Relaxed surfaces of HfBeGa2 (P4/mmm)

Miller indices refer to the conventional cell with roughly a = 3.8 Å, c = 3.9 Å. A slab's termination, or an adsorbate's site, needn't be the most stable one. Unless it was free, the lattice is the bulk crystal's, which may come from another functional.

A (111) slab (7 Be, 14 Ga and 7 Hf atoms), relaxed in PBEsol:
28
Lattice="5.466 0 0 2.733 4.7829 0 0 0 28.4572" pbc="T T F"
Ga 1.395 2.295 7.227
Ga 4.071 2.295 7.227
Be 2.733 0.072 7.5
Hf 2.733 4.692 7.637
Ga 1.388 0.879 9.704
Ga 4.078 0.879 9.704
Hf 5.466 3.243 9.722
Be 2.733 3.173 9.775
Hf 2.733 1.653 11.995
Be 5.466 1.668 11.998
Ga 4.095 4.054 11.966
Ga 6.837 4.054 11.966
Be 2.733 0.098 14.229
Hf 5.466 0.098 14.229
Ga 4.1 2.489 14.229
Ga 6.833 2.489 14.229
Ga 1.362 0.925 16.491
Ga 4.104 0.925 16.491
Be 2.733 3.31 16.459
Hf 5.466 3.325 16.462
Hf 2.733 1.736 18.736
Be 5.466 1.806 18.683
Ga 4.121 4.099 18.754
Ga 6.811 4.099 18.754
Hf 5.466 0.287 20.82
Be 2.733 0.123 20.957
Ga 4.128 2.683 21.231
Ga 6.804 2.683 21.231

A (101) slab (12 Be, 24 Ga and 12 Hf atoms), relaxed in PBEsol:
48
Lattice="5.5087 0 0 0 7.7301 0 0 0 31.524" pbc="T T F"
Ga 1.769 5.798 7.621
Be 3.983 5.798 7.926
Ga 0.05 4.215 8.529
Ga 0.05 7.381 8.529
Hf 2.809 0.246 9.007
Hf 2.809 3.619 9.007
Ga 5.121 1.933 9.408
Be 1.43 5.798 10.2
Ga 4.067 5.798 10.37
Be 1.639 1.933 10.558
Hf 0.123 0.035 11.568
Hf 0.123 3.83 11.568
Ga 2.928 0.271 11.667
Ga 2.928 3.594 11.667
Ga 1.695 5.798 12.762
Be 4.267 1.933 13.045
Be 4.279 5.798 12.987
Ga 1.308 1.933 13.193
Hf 2.884 3.876 14.396
Ga 0.133 4.111 14.356
Ga 0.133 7.485 14.356
Hf 2.884 7.719 14.396
Ga 4.446 1.933 15.587
Be 1.53 1.933 15.765
Be 1.522 5.798 15.759
Ga 4.115 5.798 15.937
Hf 0.168 0.011 17.128
Hf 0.168 3.854 17.128
Ga 2.919 0.246 17.168
Ga 2.919 3.62 17.168
Ga 1.743 5.798 18.331
Be 4.282 1.933 18.537
Be 4.293 5.798 18.479
Ga 1.357 1.933 18.762
Ga 0.123 4.136 19.857
Ga 0.123 7.459 19.857
Hf 2.929 3.9 19.956
Hf 2.929 7.695 19.956
Be 1.412 5.798 20.966
Ga 4.494 1.933 21.154
Be 1.622 1.933 21.324
Ga 3.439 5.798 22.116
Hf 0.243 4.111 22.517
Hf 0.243 7.484 22.517
Ga 3.002 0.35 22.995
Ga 3.002 3.515 22.995
Be 4.577 1.933 23.598
Ga 1.283 1.933 23.903

A (212) slab (16 Be, 32 Ga and 16 Hf atoms), relaxed in PBEsol:
64
Lattice="5.5087 0 0 0.085 16.4121 0 0 0 25.3771" pbc="T T F"
Ga 0.094 1.675 7.565
Ga 2.85 9.546 7.763
Hf 2.735 0.933 8.248
Hf 5.48 9.005 8.339
Ga 0.574 15.704 8.443
Ga 1.347 11.39 8.647
Ga 4.004 3.309 8.689
Be 1.447 3.275 8.803
Be 4.179 11.357 8.793
Ga 2.524 5.387 8.874
Be 3.293 7.526 8.992
Ga 5.345 13.394 8.988
Hf 5.294 5.608 9.527
Hf 2.614 13.733 9.483
Ga 4.173 15.975 10.148
Ga 1.387 7.767 10.244
Be 1.804 16.123 10.384
Be 4.591 7.931 10.521
Hf 0.097 1.811 10.648
Hf 2.912 9.963 10.744
Ga 2.87 1.922 10.765
Ga 0.175 10.143 10.797
Ga 1.501 4.148 11.245
Ga 4.246 12.321 11.315
Be 4.193 4.041 11.387
Be 1.472 12.229 11.371
Hf 0.222 14.559 11.924
Hf 2.972 6.381 11.958
Ga 2.964 14.602 12.087
Ga 0.197 6.363 12.166
Ga 1.455 0.491 12.635
Be 4.229 0.497 12.643
Be 1.535 8.69 12.734
Ga 4.308 8.695 12.742
Ga 0.057 2.824 13.211
Ga 2.885 10.997 13.29
Hf 2.792 2.806 13.419
Hf 0.117 11.039 13.453
Be 1.57 5.146 13.99
Be 4.376 13.369 14.006
Ga 4.262 5.039 14.132
Ga 1.602 13.278 14.062
Ga 2.893 7.265 14.612
Ga 0.165 15.456 14.58
Hf 2.937 15.636 14.633
Hf 0.158 7.376 14.729
Be 1.173 1.256 14.856
Be 4.044 9.475 14.993
Ga 4.377 1.419 15.133
Ga 1.676 9.623 15.229
Hf 0.47 3.579 15.85
Hf 3.234 11.866 15.894
Be 2.47 1.66 16.385
Ga 0.503 12.205 16.389
Ga 3.239 3.799 16.503
Be 4.317 5.911 16.574
Be 1.67 14.241 16.584
Ga 1.76 5.877 16.688
Ga 4.501 14.209 16.73
Ga 5.274 9.894 16.935
Hf 0.283 0.181 17.038
Hf 3.029 8.254 17.129
Ga 2.999 16.053 17.614
Ga 0.161 7.512 17.812

A (100) slab (4 Be, 8 Ga and 4 Hf atoms), relaxed in PBEsol with the first 8 atoms held:
16
Lattice="3.8651 0 0 0 3.9251 0 0 0 28.5277" pbc="T T F"
Be 1.933 0 11.365
Ga 0 1.963 11.365
Hf 0 0 13.298
Ga 1.933 1.963 13.298
Be 1.933 0 15.23
Ga 0 1.963 15.23
Hf 0 0 17.163
Ga 1.933 1.963 17.163
Ga 0 1.963 7.301
Be 1.933 0 7.622
Ga 1.933 1.963 9.255
Hf 0 0 9.483
Be 1.933 0 19.1
Ga 0 1.963 19.115
Hf 0 0 20.951
Ga 1.933 1.963 21.13

A (211) slab (14 Be, 28 Ga and 14 Hf atoms), relaxed in PBEsol:
56
Lattice="5.5087 0 0 -0.1699 13.4576 0 0 0 26.0734" pbc="T T F"
Ga 0.863 13.191 7.705
Be 4.214 0.118 7.826
Ga 2.745 2.176 7.977
Ga 2.615 9.223 8.332
Hf 0 2.205 8.43
Hf 5.362 8.951 8.444
Ga 4.115 11.34 8.748
Ga 3.954 4.39 8.838
Be 1.227 11.165 9.037
Be 1.504 4.407 9.088
Ga 0.043 6.419 9.373
Hf 2.767 6.752 9.77
Hf 2.582 13.417 9.944
Ga 0.001 0.079 10.125
Ga 1.52 2.279 10.609
Be 4.09 2.247 10.664
Ga 1.231 8.818 10.699
Be 4.052 8.939 10.711
Ga 2.653 11.061 11.301
Hf 0.026 4.432 11.419
Ga 2.805 4.497 11.388
Hf -0.108 11.16 11.484
Be 1.379 6.669 12.19
Ga 4.174 6.704 12.154
Ga 3.915 13.31 12.339
Be 1.282 13.354 12.309
Ga 0.042 2.186 13.037
Hf 2.797 2.186 13.037
Ga -0.042 8.915 13.037
Hf 2.712 8.915 13.037
Ga 1.509 4.519 13.735
Be 4.142 4.475 13.764
Ga 1.249 11.126 13.919
Be 4.045 11.161 13.884
Hf 0.023 6.669 14.589
Ga 2.619 13.332 14.685
Hf -0.111 13.397 14.654
Ga 2.771 6.769 14.772
Be 1.504 2.124 15.41
Be 1.371 8.891 15.362
Ga 4.193 9.011 15.375
Ga 4.073 2.093 15.464
Ga 0.084 4.292 15.948
Hf 2.842 4.413 16.129
Hf 2.657 11.077 16.303
Ga -0.128 11.41 16.7
Be 4.197 6.665 17.036
Be 3.919 13.422 16.985
Ga 1.469 13.439 17.235
Ga 1.309 6.489 17.325
Hf 0.085 2.167 17.643
Hf 0.062 8.878 17.63
Ga 2.808 8.607 17.741
Ga 2.849 2.196 18.096
Be 1.379 4.254 18.248
Ga 4.56 4.638 18.368

A (100) slab (16 Be, 32 Ga and 16 Hf atoms), relaxed in PBEsol with the first 32 atoms held:
64
Lattice="7.7301 0 0 3.8651 7.8502 0 0 0 28.5277" pbc="T T F"
Be 1.933 0 11.365
Be 5.798 0 11.365
Ga 3.865 1.963 11.365
Ga 7.73 1.963 11.365
Be 1.933 3.925 11.365
Be 5.798 3.925 11.365
Ga 3.865 5.888 11.365
Ga 7.73 5.888 11.365
Hf 0 0 13.298
Hf 3.865 0 13.298
Ga 1.933 1.963 13.298
Ga 5.798 1.963 13.298
Hf 3.865 3.925 13.298
Hf 7.73 3.925 13.298
Ga 5.798 5.888 13.298
Ga 9.663 5.888 13.298
Be 1.933 0 15.23
Be 5.798 0 15.23
Ga 3.865 1.963 15.23
Ga 7.73 1.963 15.23
Be 1.933 3.925 15.23
Be 5.798 3.925 15.23
Ga 3.865 5.888 15.23
Ga 7.73 5.888 15.23
Hf 0 0 17.163
Hf 3.865 0 17.163
Ga 1.933 1.963 17.163
Ga 5.798 1.963 17.163
Hf 3.865 3.925 17.163
Hf 7.73 3.925 17.163
Ga 5.798 5.888 17.163
Ga 9.663 5.888 17.163
Ga 3.865 5.888 7.316
Ga 7.73 5.888 7.316
Ga 4.503 1.963 7.414
Ga 7.092 1.963 7.414
Be 5.798 4.135 7.607
Be 9.663 4.586 7.575
Be 5.798 7.19 7.575
Be 9.663 7.64 7.607
Ga 1.933 1.963 8.604
Hf 0.076 0.039 9.419
Hf 3.789 0.039 9.419
Hf 3.789 3.887 9.419
Hf 7.806 3.887 9.419
Ga 5.798 5.795 9.492
Ga 9.663 5.981 9.492
Ga 5.798 1.963 9.725
Be 1.933 0.001 19.104
Be 5.798 0.001 19.104
Ga 3.864 1.963 19.115
Ga 7.731 1.963 19.115
Be 1.933 3.924 19.104
Be 5.798 3.924 19.104
Ga 3.865 5.888 19.118
Ga 7.73 5.888 19.118
Hf 0.001 0.002 20.95
Hf 3.864 0.002 20.95
Hf 3.864 3.923 20.95
Hf 7.731 3.923 20.95
Ga 1.933 1.963 21.143
Ga 5.798 1.963 21.137
Ga 5.798 5.887 21.139
Ga 9.663 5.889 21.139
